Relaxed structures from a DFT study of these cases:
- tetrakis(dimethylamido)hafnium adsorbed on a full inhibitor layer of butanethiol (bound by BuSH + OH* → C4H9S* + H2O; 4.1 per nm²) on amorphous MoO3 with 4.1 OH per nm² (a model of molybdenum's native oxide)
- the reaction Hf(NMe2)4 → Hf(NMe2)3* + NMe2* (Hf(NMe2)4 = tetrakis(dimethylamido)hafnium) at a full inhibitor layer of butanethiol (bound by BuSH + OH* → C4H9S* + H2O; 4.1 per nm²) on amorphous MoO3 with 4.1 OH per nm² (a model of molybdenum's native oxide)
- the reaction [C4H9S]* + Hf(NMe2)4 → NMe2* + [C4H9S]Hf(NMe2)3 (Hf(NMe2)4 = tetrakis(dimethylamido)hafnium) at a full inhibitor layer of butanethiol (bound by BuSH + OH* → C4H9S* + H2O; 4.1 per nm²) on amorphous MoO3 with 4.1 OH per nm² (a model of molybdenum's native oxide)
- tetrakis(dimethylamido)hafnium adsorbed on a full inhibitor layer of butanethiol (bound by BuSH + OH* → C4H9S* + H2O; 4.1 per nm²), less one molecule per cell, on amorphous MoO3 with 4.1 OH per nm² (a model of molybdenum's native oxide)
- the reaction Hf(NMe2)4 → Hf(NMe2)3* + NMe2* (Hf(NMe2)4 = tetrakis(dimethylamido)hafnium) at a full inhibitor layer of butanethiol (bound by BuSH + OH* → C4H9S* + H2O; 4.1 per nm²), less one molecule per cell, on amorphous MoO3 with 4.1 OH per nm² (a model of molybdenum's native oxide)
- the reaction O-H* + Hf(NMe2)4 → O-Hf(NMe2)3* + HNMe2 (Hf(NMe2)4 = tetrakis(dimethylamido)hafnium) at a full inhibitor layer of butanethiol (bound by BuSH + OH* → C4H9S* + H2O; 4.1 per nm²), less one molecule per cell, on amorphous MoO3 with 4.1 OH per nm² (a model of molybdenum's native oxide)
- the reaction [C4H9S]* + Hf(NMe2)4 → NMe2* + [C4H9S]Hf(NMe2)3 (Hf(NMe2)4 = tetrakis(dimethylamido)hafnium) at a full inhibitor layer of butanethiol (bound by BuSH + OH* → C4H9S* + H2O; 4.1 per nm²), less one molecule per cell, on amorphous MoO3 with 4.1 OH per nm² (a model of molybdenum's native oxide)

They can include metastable forms and reference structures, such as a clean host or a free molecule. Learned potentials proposed many of the starting structures, and made any amorphous part.

A slab (C32H78HfMo24N4O69S6), relaxed in r2SCAN+rVV10 with the first 43 atoms held:
214
Lattice="13 0 0 -6.5 11.2583 0 0 0 32.5" pbc="T T F"
O -2.151 4.494 6
O -0.95 9.185 7.229
O 8.567 1.091 7.396
Mo -2.117 4.834 7.626
O -1.539 6.527 7.747
O 6.435 5.624 7.984
O 9.152 5.327 8.115
O -0.499 4.087 8.322
O 10.257 3.019 8.43
O 5.813 8.746 8.506
O 2.169 2.164 8.592
O 3.189 4.625 8.637
Mo -1.074 8.255 8.609
O 0.763 7.199 8.722
Mo 8.963 1.84 8.828
O 2.924 8.847 8.979
O 7.749 3.328 9.081
Mo 7.602 5.463 9.164
O -2.623 8.65 9.317
O 4.824 2.537 9.488
Mo 2.947 3.269 9.6
O 0.022 9.267 9.84
O 9.829 0.616 9.915
O -0.38 1.605 9.937
O 7.693 7.056 9.885
Mo 1.635 8.255 9.87
Mo -0.291 3.282 9.985
O -5.095 9.765 10.029
O 7.378 1.193 10.089
Mo 6.277 8.704 10.109
O -2.503 11.09 10.23
Mo 6.331 2.698 10.397
O 1.331 3.843 10.587
O 6.424 4.612 10.554
O -1.199 6.78 10.633
O 5.244 7.024 10.683
O 5.21 9.742 10.908
Mo -3.538 9.984 10.949
O 9.081 5.018 10.977
O -1.529 3.874 11.064
O 2.178 7.141 11.236
O 3.85 4.557 11.278
O 2.118 9.838 11.312
O 3.038 2.071 11.516
Mo 9.001 0.252 11.624
O 9.06 2.467 11.737
Mo 4.892 5.772 11.893
O -2.724 8.583 11.937
O 5.965 2.457 12.055
Mo 9.666 4.058 12.298
Mo -1.51 7.242 12.253
O 7.32 8.292 12.369
O -4.078 10.875 12.374
O 10.293 0.213 12.686
O 0.144 7.753 12.749
O 7.489 0.501 12.808
O 0.758 1.865 12.905
O -2.129 5.76 12.965
O 6.139 5.138 13.051
O 3.92 6.671 13.097
Mo 2.69 1.627 13.158
Mo 1.966 7.151 13.223
O 11.098 3.091 13.51
O 8.607 4.44 13.634
O 4.539 0.838 13.655
Mo 6.276 1.22 13.964
O 3.073 3.025 14.012
O 1.493 5.76 14.056
Mo 7.148 8.441 14.084
Mo -0.538 2.175 14.182
O 2.216 8.42 14.313
O -1.892 8.177 14.358
O 5.634 9.34 14.381
O 6.626 2.897 14.598
O 7.012 6.797 14.794
O 1.911 0.635 14.936
Mo 6.723 4.818 14.886
O -4.43 9.135 14.887
O 11.892 0.7 15.006
O 6.63 0.327 15.348
O 0.204 3.134 15.348
O 3.058 10.814 15.491
O 5.255 4.884 15.675
Mo 4.597 10.305 15.896
Mo -2.402 8.312 15.999
O 7.876 4.811 16.287
O -3.235 6.643 16.251
H 3.213 5.72 16.363
S -2.288 10.779 16.43
Mo -4.796 11.044 16.504
S 4.205 8.107 16.569
H 1.828 8.214 16.6
O 6.599 10.259 16.592
H 1.572 5.286 16.696
H 7.402 2.329 16.816
S 9.744 2.707 16.821
O -1.009 8.12 16.935
S -1.051 5.005 17.093
Mo 9.641 5.004 17.198
C 2.528 5.496 17.183
H 3.038 3.389 17.274
C 2.574 8.052 17.383
H 8.312 0.968 17.463
C 8.184 2.051 17.524
H 7.734 6.953 17.479
O 1.624 0.986 17.692
H 6.639 8.301 17.653
H -0.962 2.756 17.788
H 0.628 3.514 17.768
C 3.055 4.272 17.917
S -4.107 9.002 17.886
H -0.484 10.827 17.918
C -0.399 3.644 18.104
C 2.396 6.718 18.094
C 7.52 7.833 18.086
H 2.534 8.904 18.072
C -1.558 10.905 18.112
S 4.172 11.073 18.071
H 4.089 4.436 18.236
H 5 1.796 18.269
H 1.406 6.735 18.568
H -1.867 10.042 18.702
C 4.574 0.942 18.808
H 3.491 1.082 18.785
H 2.469 4.045 18.815
O 9.275 5.131 18.833
C 7.829 2.503 18.927
H 7.64 3.578 18.934
H 3.127 6.651 18.908
H 5.213 9.14 18.905
H 6.403 5.537 19.086
H 5.261 6.855 19.103
H 6.272 10.545 19.094
H 6.874 2.035 19.163
H -1.852 7.558 19.172
C 5.247 10.189 19.225
C 7.278 7.448 19.538
H 0.119 9.068 19.464
C -0.481 3.816 19.607
C 6.13 6.448 19.632
H 9.84 2.455 19.692
H -0.596 1.701 19.933
H -1.507 4.054 19.91
H 0.143 4.662 19.918
C 8.837 2.155 20.015
H 1.026 2.336 20.024
H 8.184 7.017 19.973
H 8.871 1.067 20.14
H 7.042 8.342 20.125
C -1.697 7.309 20.228
C 5.016 0.944 20.27
C -0.01 2.546 20.311
H -0.981 6.474 20.255
H 2.666 10.018 20.326
H 6.091 0.744 20.354
H 5.194 3.098 20.467
C 0.1 8.857 20.543
H -4.079 10.029 20.476
H -2.646 6.942 20.631
H 0.856 8.075 20.723
H 3.558 8.551 20.676
C 4.768 10.326 20.664
H 4.52 0.117 20.787
H 11.183 0.125 20.939
C 4.672 2.265 20.946
H 3.6 2.468 20.873
H 2.266 0.442 21.044
N -1.212 8.445 20.988
C 3.46 9.607 20.958
H 4.883 5.453 21.106
C 5.754 6.111 21.066
H 0.422 9.758 21.072
H 8.521 3.914 21.231
C 8.499 2.826 21.339
H 5.55 9.907 21.308
C -4.375 10.645 21.329
H -5.455 10.507 21.489
H 6.576 5.61 21.583
H 5.514 7.018 21.631
H 7.501 2.545 21.685
C -0.137 2.637 21.824
H 4.942 2.267 22.004
H 9.211 2.552 22.122
H -1.176 2.812 22.118
H 0.46 3.463 22.221
H 0.2 1.719 22.31
C 3.072 9.723 22.425
N -3.62 10.296 22.509
H 2.131 9.214 22.641
H 2.959 10.773 22.711
H -2.307 5.284 22.791
Hf -2.119 8.932 22.752
H 5.638 0.235 22.961
H -0.978 6.393 23.147
H 3.843 9.29 23.068
H 8.373 6.029 23.197
H 2.689 0.944 23.417
C -1.978 6.081 23.476
N -2.896 7.205 23.474
C -3.982 11.136 23.634
H 0.737 11.181 23.65
H 8.092 7.672 23.803
C -0.343 11.069 23.829
C 8.768 6.816 23.858
H -5.045 11.025 23.898
N -0.72 9.683 24.025
H -1.871 5.638 24.477
H -3.393 10.88 24.521
H 5.9 0.435 24.699
H 8.736 6.42 24.883
H 1.029 9.119 25.071
C -0.067 9.099 25.173
H -0.374 8.059 25.302
H -0.314 9.638 26.101

A slab (C32H78HfMo24N4O69S6), relaxed in r2SCAN+rVV10 with the first 43 atoms held:
214
Lattice="13 0 0 -6.5 11.2583 0 0 0 32.5" pbc="T T F"
O -2.151 4.494 6
O -0.95 9.185 7.229
O 8.567 1.091 7.396
Mo -2.117 4.834 7.626
O -1.539 6.527 7.747
O 6.435 5.624 7.984
O 9.152 5.327 8.115
O -0.499 4.087 8.322
O 10.257 3.019 8.43
O 5.813 8.746 8.506
O 2.169 2.164 8.592
O 3.189 4.625 8.637
Mo -1.074 8.255 8.609
O 0.763 7.199 8.722
Mo 8.963 1.84 8.828
O 2.924 8.847 8.979
O 7.749 3.328 9.081
Mo 7.602 5.463 9.164
O -2.623 8.65 9.317
O 4.824 2.537 9.488
Mo 2.947 3.269 9.6
O 0.022 9.267 9.84
O 9.829 0.616 9.915
O -0.38 1.605 9.937
O 7.693 7.056 9.885
Mo 1.635 8.255 9.87
Mo -0.291 3.282 9.985
O -5.095 9.765 10.029
O 7.378 1.193 10.089
Mo 6.277 8.704 10.109
O -2.503 11.09 10.23
Mo 6.331 2.698 10.397
O 1.331 3.843 10.587
O 6.424 4.612 10.554
O -1.199 6.78 10.633
O 5.244 7.024 10.683
O 5.21 9.742 10.908
Mo -3.538 9.984 10.949
O 9.081 5.018 10.977
O -1.529 3.874 11.064
O 2.178 7.141 11.236
O 3.85 4.557 11.278
O 2.118 9.838 11.312
O 3.039 2.07 11.518
Mo 9.002 0.252 11.625
O 9.06 2.466 11.736
Mo 4.892 5.772 11.893
O -2.722 8.584 11.938
O 5.965 2.456 12.055
Mo 9.666 4.058 12.298
Mo -1.51 7.24 12.253
O 7.323 8.289 12.371
O -4.078 10.874 12.375
O 10.295 0.213 12.685
O 7.49 0.501 12.809
O 0.142 7.754 12.751
O 0.76 1.859 12.908
O -2.127 5.756 12.961
O 6.139 5.137 13.052
O 3.92 6.67 13.097
Mo 2.69 1.624 13.16
Mo 1.965 7.154 13.222
O 11.099 3.086 13.509
O 8.61 4.438 13.636
O 4.539 0.834 13.656
Mo 6.275 1.219 13.964
O 3.074 3.021 14.016
O 1.494 5.765 14.06
Mo 7.15 8.439 14.086
Mo -0.536 2.174 14.183
O 2.216 8.425 14.307
O -1.903 8.157 14.362
O 5.637 9.339 14.381
O 6.621 2.898 14.6
O 7.01 6.795 14.796
O 1.914 0.631 14.941
Mo 6.714 4.817 14.888
O -4.429 9.132 14.891
O 11.896 0.701 15.014
O 6.63 0.327 15.348
O 0.207 3.138 15.345
O 3.063 10.814 15.475
O 5.246 4.885 15.676
Mo 4.597 10.301 15.894
Mo -2.406 8.3 16.005
O 7.864 4.806 16.292
O -3.243 6.634 16.266
H 3.201 5.71 16.358
S -2.287 10.768 16.442
Mo -4.796 11.039 16.508
S 4.2 8.103 16.565
H 1.823 8.203 16.588
O 6.597 10.256 16.596
H 1.561 5.279 16.696
H 7.386 2.319 16.813
S 9.729 2.696 16.818
O -1.01 8.107 16.936
S -1.064 4.988 17.097
Mo 9.629 4.991 17.204
C 2.518 5.489 17.18
H 3.029 3.382 17.272
C 2.566 8.045 17.373
H 8.296 0.956 17.458
C 8.169 2.04 17.521
H 7.721 6.95 17.49
O 1.626 0.979 17.697
H 6.631 8.303 17.668
H -0.974 2.736 17.781
H 0.616 3.496 17.769
C 3.044 4.265 17.915
S -4.111 8.995 17.888
H -0.491 10.811 17.944
C -0.412 3.623 18.103
C 2.389 6.713 18.088
C 7.513 7.831 18.096
H 2.521 8.899 18.06
C -1.566 10.89 18.13
S 4.157 11.064 18.068
H 4.078 4.43 18.237
H 4.981 1.781 18.282
H 1.4 6.731 18.564
H -1.879 10.026 18.717
C 4.564 0.926 18.826
H 3.48 1.061 18.809
H 2.457 4.038 18.812
O 9.261 5.11 18.84
C 7.813 2.489 18.924
H 7.621 3.564 18.933
H 3.122 6.648 18.901
H 5.171 9.121 18.914
H 6.394 5.544 19.105
H 5.255 6.865 19.139
H -1.88 7.495 19.133
H 6.244 10.513 19.103
H 6.859 2.019 19.159
C 5.215 10.17 19.231
H 0.1 9.001 19.441
C -0.5 3.789 19.606
C 7.28 7.451 19.551
H 9.824 2.438 19.688
C 6.13 6.455 19.656
H -0.63 1.673 19.922
H -1.526 4.032 19.905
H 0.127 4.629 19.924
C 8.821 2.141 20.012
H 0.995 2.299 20.031
H 8.187 7.017 19.98
H 8.853 1.053 20.139
H 7.053 8.347 20.138
H -1 6.426 20.225
C -1.725 7.252 20.19
C 5.015 0.94 20.286
C -0.042 2.513 20.309
H 2.634 10.002 20.291
H 6.089 0.735 20.366
H -4.057 10.26 20.357
H 5.21 3.093 20.462
C 0.061 8.812 20.523
H -2.671 6.875 20.59
H 0.818 8.039 20.735
H 3.515 8.549 20.719
C 4.729 10.32 20.666
H 4.518 0.12 20.813
H 11.149 0.122 20.932
C 4.68 2.27 20.948
H 3.61 2.482 20.869
N -1.257 8.397 20.948
C 3.412 9.615 20.958
H 0.363 9.725 21.042
H 4.9 5.456 21.143
C 5.77 6.114 21.094
H 2.255 0.56 21.185
H 8.511 3.903 21.226
C 8.486 2.815 21.336
H 5.504 9.901 21.32
H -5.497 10.587 21.335
C -4.408 10.733 21.276
H 6.599 5.611 21.599
H 7.488 2.537 21.683
H 5.538 7.019 21.664
C -0.185 2.601 21.821
H 4.948 2.281 22.007
H 9.198 2.541 22.118
H -1.225 2.785 22.104
H 0.416 3.42 22.227
H 0.138 1.678 22.308
C 2.988 9.789 22.409
N -3.741 10.182 22.43
H 2.051 9.274 22.625
H 2.85 10.849 22.645
H -2.431 5.168 22.75
Hf -2.217 8.85 22.687
H -1.062 6.258 23.001
H 5.417 0.267 23.063
H 3.751 9.399 23.089
H 8.294 5.956 23.313
C -2.043 5.969 23.399
N -2.94 7.108 23.442
H 2.442 0.623 23.663
C -4.217 10.792 23.659
H 0.545 11.227 23.691
H -5.293 10.616 23.811
C 8.749 6.748 23.928
H 8.082 7.612 23.906
C -0.526 11.054 23.879
N -0.837 9.641 23.961
H -1.879 5.536 24.397
H -3.691 10.383 24.531
H 5.714 0.328 24.807
H 8.786 6.371 24.962
H 0.949 9.087 24.951
H -0.394 7.938 25.102
C -0.143 9 25.056
H -0.409 9.449 26.026

A slab (C24H54Mo24O69S6), relaxed in r2SCAN+rVV10 with the first 43 atoms held:
177
Lattice="13 0 0 -6.5 11.2583 0 0 0 30" pbc="T T F"
O -2.151 4.494 6
O -0.95 9.185 7.229
O 8.567 1.091 7.396
Mo -2.117 4.834 7.626
O -1.539 6.527 7.747
O 6.435 5.624 7.984
O 9.152 5.327 8.115
O -0.499 4.087 8.322
O 10.257 3.019 8.43
O 5.813 8.746 8.506
O 2.169 2.164 8.592
O 3.189 4.625 8.637
Mo -1.074 8.255 8.609
O 0.763 7.199 8.722
Mo 8.963 1.84 8.828
O 2.924 8.847 8.979
O 7.749 3.328 9.081
Mo 7.602 5.463 9.164
O -2.623 8.65 9.317
O 4.824 2.537 9.488
Mo 2.947 3.269 9.6
O 0.022 9.267 9.84
O 9.829 0.616 9.915
O -0.38 1.605 9.937
O 7.693 7.056 9.885
Mo 1.635 8.255 9.87
Mo -0.291 3.282 9.985
O -5.095 9.765 10.029
O 7.378 1.193 10.089
Mo 6.277 8.704 10.109
O -2.503 11.09 10.23
Mo 6.331 2.698 10.397
O 1.331 3.843 10.587
O 6.424 4.612 10.554
O -1.199 6.78 10.633
O 5.244 7.024 10.683
O 5.21 9.742 10.908
Mo -3.538 9.984 10.949
O 9.081 5.018 10.977
O -1.529 3.874 11.064
O 2.178 7.141 11.236
O 3.85 4.557 11.278
O 2.118 9.838 11.312
O 3.04 2.067 11.518
Mo 9.007 0.252 11.625
O 9.066 2.463 11.741
Mo 4.889 5.775 11.89
O -2.72 8.585 11.938
O 5.965 2.457 12.056
Mo 9.663 4.06 12.303
Mo -1.512 7.238 12.254
O 7.322 8.293 12.38
O -4.079 10.873 12.375
O 10.298 0.208 12.687
O 7.492 0.502 12.803
O 0.141 7.75 12.756
O 0.771 1.865 12.924
O 6.145 5.141 13.041
O -2.13 5.753 12.959
O 3.919 6.669 13.097
Mo 2.7 1.621 13.163
Mo 1.957 7.135 13.223
O 11.106 3.102 13.519
O 4.548 0.815 13.647
O 8.606 4.437 13.64
Mo 6.277 1.218 13.956
O 3.101 3.016 14.014
O 1.49 5.724 14.025
Mo 7.152 8.438 14.096
Mo -0.529 2.19 14.192
O 2.21 8.377 14.342
O -1.916 8.128 14.363
O 5.655 9.361 14.402
O 6.594 2.905 14.599
O 6.982 6.797 14.8
O 1.961 0.621 14.946
Mo 6.664 4.817 14.886
O -4.425 9.115 14.912
O 11.897 0.716 15.014
O 6.647 0.333 15.34
O 0.216 3.141 15.364
O 3.072 10.796 15.486
O 5.178 4.899 15.634
Mo 4.617 10.322 15.91
Mo -2.434 8.265 16.002
O 7.785 4.807 16.313
O -3.327 6.626 16.251
H 3.148 5.755 16.351
S -2.234 10.724 16.445
Mo -4.751 11.053 16.527
S 4.242 8.126 16.604
H 1.865 8.252 16.625
O 6.625 10.311 16.619
H 1.511 5.353 16.741
H 7.29 2.308 16.827
S 9.633 2.688 16.851
O -1.053 8.005 16.937
S -1.149 4.98 17.038
H 2.964 3.419 17.243
Mo 9.551 4.991 17.207
C 2.488 5.537 17.194
C 2.607 8.084 17.41
H 8.201 0.955 17.493
C 8.065 2.038 17.546
H 7.7 7.003 17.546
O 1.701 1.014 17.695
H 6.64 8.375 17.748
H -1.01 2.761 17.811
H 0.556 3.569 17.807
C 3.014 4.293 17.896
S -4.084 9.022 17.931
H -0.397 10.937 17.875
C -0.484 3.676 18.11
C 2.418 6.752 18.119
H 2.573 8.937 18.097
C -1.452 10.77 18.114
S 4.162 11.12 18.066
H 4.059 4.437 18.189
C 7.52 7.887 18.159
H 4.681 1.578 18.612
H 1.446 6.789 18.627
H -1.547 9.782 18.562
H 2.448 4.064 18.806
O 9.209 5.125 18.846
C 7.692 2.493 18.944
H 3.175 6.66 18.907
C 4.492 0.583 19.029
H 7.517 3.571 18.951
H 5.234 9.231 18.967
H 3.408 0.487 19.099
H 6.256 10.664 19.135
H 6.725 2.036 19.174
H 6.449 5.589 19.179
H 5.288 6.89 19.238
C 5.238 10.288 19.257
C -0.617 3.905 19.603
C 7.312 7.505 19.616
H 9.697 2.436 19.713
C 6.178 6.492 19.738
H -1.664 4.082 19.869
H -0.061 4.802 19.895
H -0.61 1.799 19.988
C 8.694 2.13 20.031
H 8.232 7.084 20.031
H 8.73 1.04 20.138
H 0.967 2.535 20.113
H 7.081 8.4 20.204
H 2.666 10.001 20.224
H 6.168 0.448 20.405
C 5.072 0.468 20.438
C -0.088 2.688 20.36
C 4.717 10.457 20.68
H 3.602 8.622 20.763
H 11.07 0.26 20.906
H 4.918 2.574 20.926
C 3.428 9.69 20.947
H -1.734 10.765 20.865
H 5.036 5.411 21.236
C 5.849 6.138 21.18
C 4.596 1.609 21.326
H 8.389 3.869 21.274
H 3.504 1.626 21.38
C 8.357 2.781 21.365
H 5.498 10.103 21.364
H 7.355 2.502 21.701
H 6.717 5.709 21.687
H 5.544 7.025 21.741
C -0.273 2.809 21.865
H 9.063 2.489 22.145
H -1.329 2.932 22.119
H 4.982 1.52 22.343
H 0.264 3.676 22.259
H 0.096 1.923 22.386
C 2.907 9.901 22.36
H 1.99 9.337 22.538
H 2.689 10.958 22.539
H 3.643 9.586 23.103

A slab (C24H54Mo24O69S6), relaxed in r2SCAN+rVV10 with the first 43 atoms held:
177
Lattice="13 0 0 -6.5 11.2583 0 0 0 30" pbc="T T F"
O -2.151 4.494 6
O -0.95 9.185 7.229
O 8.567 1.091 7.396
Mo -2.117 4.834 7.626
O -1.539 6.527 7.747
O 6.435 5.624 7.984
O 9.152 5.327 8.115
O -0.499 4.087 8.322
O 10.257 3.019 8.43
O 5.813 8.746 8.506
O 2.169 2.164 8.592
O 3.189 4.625 8.637
Mo -1.074 8.255 8.609
O 0.763 7.199 8.722
Mo 8.963 1.84 8.828
O 2.924 8.847 8.979
O 7.749 3.328 9.081
Mo 7.602 5.463 9.164
O -2.623 8.65 9.317
O 4.824 2.537 9.488
Mo 2.947 3.269 9.6
O 0.022 9.267 9.84
O 9.829 0.616 9.915
O -0.38 1.605 9.937
O 7.693 7.056 9.885
Mo 1.635 8.255 9.87
Mo -0.291 3.282 9.985
O -5.095 9.765 10.029
O 7.378 1.193 10.089
Mo 6.277 8.704 10.109
O -2.503 11.09 10.23
Mo 6.331 2.698 10.397
O 1.331 3.843 10.587
O 6.424 4.612 10.554
O -1.199 6.78 10.633
O 5.244 7.024 10.683
O 5.21 9.742 10.908
Mo -3.538 9.984 10.949
O 9.081 5.018 10.977
O -1.529 3.874 11.064
O 2.178 7.141 11.236
O 3.85 4.557 11.278
O 2.118 9.838 11.312
O 3.03 2.077 11.517
Mo 8.996 0.257 11.618
O 9.093 2.477 11.667
Mo 4.837 5.799 11.913
O 5.96 2.452 12.046
O -2.633 8.637 12.031
O 7.566 8.3 12.122
Mo 9.787 4.035 12.216
Mo -1.502 7.23 12.257
O -4.087 10.913 12.332
O 10.338 0.239 12.613
O 0.134 7.758 12.801
O 7.555 0.584 12.857
O -2.127 5.719 12.914
O 0.817 1.965 13.062
O 3.807 6.659 13.098
Mo 2.774 1.703 13.201
O 5.989 5.179 13.177
Mo 1.827 6.841 13.228
O 11.132 3.049 13.473
O 1.287 5.264 13.484
O 4.541 0.882 13.684
O 8.784 4.327 13.75
Mo 7.418 8.441 13.841
O 3.181 3.158 13.937
Mo 6.303 1.275 14.007
O 5.764 9.136 14.117
Mo -0.553 2.156 14.269
O 6.614 2.957 14.534
Mo 7.232 4.845 14.635
O 7.493 6.777 14.552
O -1.974 7.732 14.596
O -4.38 9.407 14.644
O 1.941 7.594 14.739
O 11.83 0.588 14.873
O 3.123 10.17 14.884
O 2.051 0.763 14.999
O 6.68 0.431 15.418
Mo 4.684 10.012 15.442
O -0.03 3.053 15.602
H 4.023 5.147 15.796
H 3.803 2.667 16.318
O 7.25 4.823 16.316
S 4.693 7.831 16.341
Mo -2.041 7.92 16.307
S -2.132 10.381 16.309
O 6.647 10.326 16.443
Mo -4.662 10.887 16.383
H 2.474 4.728 16.474
C 3.542 4.787 16.714
O -2.591 6.221 17.03
H 2.437 7.315 16.999
O -0.504 8.005 17.021
C 4.088 3.408 17.067
H 5.18 3.432 17.135
H 7.872 1.536 17.326
S 10.263 1.621 17.456
C 3.409 7.233 17.49
H 8.557 3.138 17.552
S -4.004 8.714 17.6
S 3.739 10.831 17.638
H 6.838 7.69 17.665
H -0.253 10.617 17.685
O 2.014 0.607 17.754
H 5.169 0.763 17.776
C 3.768 5.789 17.841
C -1.288 10.93 17.847
C 8.58 2.11 17.929
H 3.705 3.062 18.033
H 8.106 6.544 18.09
H 4.817 5.743 18.157
H -0.174 2.883 18.296
C 7.748 7.563 18.257
H 1.552 3.198 18.359
H 3.406 7.869 18.38
S 0.378 5.234 18.516
H 3.168 5.498 18.713
Mo -1.869 5.679 18.684
H 5.879 11.014 18.667
C 0.596 3.436 18.832
H 5.161 9.412 18.818
C 4.968 10.482 18.939
H 6.19 2.655 19.244
H -1.784 9.352 19.227
C -1.817 10.441 19.179
H 7.309 3.996 19.302
O 10.344 4.291 19.259
H -2.863 10.737 19.295
C 8.27 2.089 19.415
H 8.05 1.066 19.74
C 7.099 3.013 19.739
C 7.521 7.869 19.732
O -2.082 6.949 19.793
H 5.444 7.298 19.761
H 7.322 8.942 19.853
H 0.441 1.007 20.014
H 9.147 2.431 19.968
H 2.476 10.022 20.021
H 6.543 6.001 20.168
H 0.046 10.705 20.228
H 5.478 0.839 20.305
H 2.075 1.553 20.258
C 0.608 3.128 20.32
C 6.361 7.071 20.317
H 8.44 7.665 20.291
C 4.451 10.827 20.322
C -1.003 11.004 20.339
H 10.686 0.632 20.353
C 1.048 1.696 20.608
H -0.396 3.299 20.725
H 1.276 3.827 20.835
H 3.585 8.922 20.814
C 3.272 9.972 20.772
H 5.286 10.704 21.023
C 6.87 3.154 21.237
H 6.008 3.788 21.453
H 6.694 2.183 21.705
H 7.744 3.6 21.717
H -1.516 9.426 21.73
C -1.534 10.517 21.68
C 6.152 7.357 21.798
H -2.569 10.838 21.825
H 5.955 8.419 21.967
H 8.877 0.183 22.088
C 0.937 1.345 22.085
C 2.725 10.405 22.124
H 5.309 6.793 22.201
H 1.245 0.314 22.273
H -0.09 1.459 22.44
H 7.041 7.092 22.375
H 1.884 9.781 22.431
H -0.944 10.907 22.512
H 1.57 1.996 22.694
H 3.492 10.34 22.899
